Relaxed structures: P-3m1 SnSe2(0001) on P63/mmc InGaO3(0001)

3 cells of SnSe2(0001) on 4 of InGaO3(0001), with [01-10] along [11-20]; the film is strained by +0.0% and +0.0% in the plane and +0.1% along its normal. The learned potential PET-MAD placed the film on the substrate, for up to three pairs of terminations. DFT then relaxed up to 6 Å on each side of the interface, with the rest of the substrate held and the rest of the film rigid, and the same atoms of each slab alone.

The interface (12 Ga, 12 In, 36 O, 24 Se and 12 Sn atoms), relaxed in r2SCAN+rVV10:
96
Lattice="-6.643 0 0 3.3215 -5.753 0 0 0 57.6" pbc="T T F"
O -2.057 -3.109 7.065
O -3.718 -0.233 7.065
Ga -1.288 -4.582 7.765
Ga -2.949 -1.706 7.765
O -1.617 -4.769 9.547
O -3.278 -1.892 9.547
O 1.619 -4.818 9.629
O -0.042 -1.941 9.629
In 1.618 -2.9 10.585
In -0.043 -0.024 10.585
In 0.03 -5.734 10.741
In -1.631 -2.858 10.741
O -3.312 -3.828 11.671
O -0.011 -3.84 11.748
O -4.972 -0.952 11.671
O -1.672 -0.963 11.748
Ga -3.322 -3.835 13.665
Ga 0 -3.835 13.665
O -1.661 -2.877 13.665
O 1.661 -2.877 13.665
Ga -4.982 -0.959 13.665
Ga -1.661 -0.959 13.665
O -3.322 0 13.665
O 0 0 13.665
O -3.322 -3.835 15.621
O 0 -3.835 15.621
O -4.982 -0.959 15.621
O -1.661 -0.959 15.621
In -1.661 -2.877 16.672
In 1.661 -2.877 16.672
In -3.322 0 16.672
In 0 0 16.672
O -1.661 -4.794 17.724
O 1.661 -4.794 17.724
O -3.322 -1.918 17.724
O 0 -1.918 17.724
Ga -1.661 -4.794 19.679
Ga 1.661 -4.794 19.679
O -1.661 -2.877 19.679
O 1.661 -2.877 19.679
Ga -3.322 -1.918 19.679
Ga 0 -1.918 19.679
O -3.322 0 19.679
O 0 0 19.679
O 1.668 -4.79 21.596
O 0.007 -1.914 21.594
O -1.663 -4.796 21.676
O -3.324 -1.92 21.675
In 1.636 -2.891 22.589
In -0.025 -0.014 22.589
In 0.044 -5.728 22.779
In -1.617 -2.852 22.774
O 0.055 -3.802 23.73
O -1.604 -0.929 23.729
O -3.368 -3.862 23.802
O -5.032 -0.987 23.796
Ga -3.818 -4.119 25.548
Ga -5.508 -1.26 25.532
O -3.082 -5.617 26.231
O -4.739 -2.729 26.233
Se 0.074 -5.719 28.777
Se -3.224 -3.798 28.821
Se 0.062 -1.903 28.805
Sn 2.292 -5.74 30.357
Sn -1.019 -3.817 30.391
Sn -4.344 -1.891 30.356
Se -2.132 -5.746 31.94
Se 1.201 -3.822 31.939
Se -2.137 -1.888 31.948
Se 0.082 -5.746 34.995
Se -3.239 -3.828 34.995
Se 0.082 -1.911 34.995
Sn 2.295 -5.747 36.571
Sn -1.026 -3.829 36.571
Sn -4.348 -1.911 36.571
Se -2.133 -5.746 38.145
Se 1.188 -3.828 38.145
Se -2.133 -1.911 38.145
Se 0.082 -5.746 41.221
Se -3.239 -3.828 41.221
Se 0.082 -1.911 41.221
Sn 2.295 -5.747 42.797
Sn -1.026 -3.829 42.797
Sn -4.348 -1.911 42.797
Se -2.133 -5.746 44.371
Se 1.188 -3.828 44.371
Se -2.133 -1.911 44.371
Se 0.084 -5.746 47.404
Se -3.238 -3.829 47.404
Se 0.084 -1.911 47.404
Sn 2.3 -5.746 48.977
Sn -1.022 -3.828 48.977
Sn -4.343 -1.911 48.977
Se -2.13 -5.744 50.543
Se 1.192 -3.826 50.543
Se -2.13 -1.909 50.543

The strained slab of P-3m1 SnSe2(0001) alone (24 Se and 12 Sn atoms), relaxed in r2SCAN+rVV10:
36
Lattice="-6.643 0 0 3.3215 -5.753 0 0 0 35.84" pbc="T T F"
Se 0.087 -5.741 7.06
Se -3.235 -3.823 7.06
Se 0.087 -1.905 7.06
Sn 2.303 -5.741 8.628
Sn -1.018 -3.823 8.628
Sn -4.34 -1.905 8.628
Se -2.127 -5.743 10.201
Se 1.195 -3.826 10.201
Se -2.127 -1.908 10.201
Se -3.242 -3.835 13.231
Se 0.079 -1.918 13.231
Se -3.242 0 13.231
Sn -1.029 -3.836 14.807
Sn -4.351 -1.918 14.807
Sn -1.029 -0.001 14.807
Se 1.186 -3.835 16.381
Se -2.136 -1.917 16.381
Se -5.457 0 16.381
Se -3.242 -3.835 19.457
Se 0.079 -1.918 19.457
Se -3.242 0 19.457
Sn -1.029 -3.836 21.033
Sn -4.351 -1.918 21.033
Sn -1.029 -0.001 21.033
Se 1.186 -3.835 22.608
Se -2.136 -1.917 22.608
Se -5.457 0 22.608
Se -3.24 -3.836 25.64
Se 0.081 -1.918 25.64
Se -3.24 0 25.64
Sn -1.025 -3.836 27.214
Sn -4.346 -1.918 27.214
Sn -1.025 0 27.214
Se -2.133 -5.751 28.78
Se 1.189 -3.833 28.78
Se -2.132 -1.916 28.78
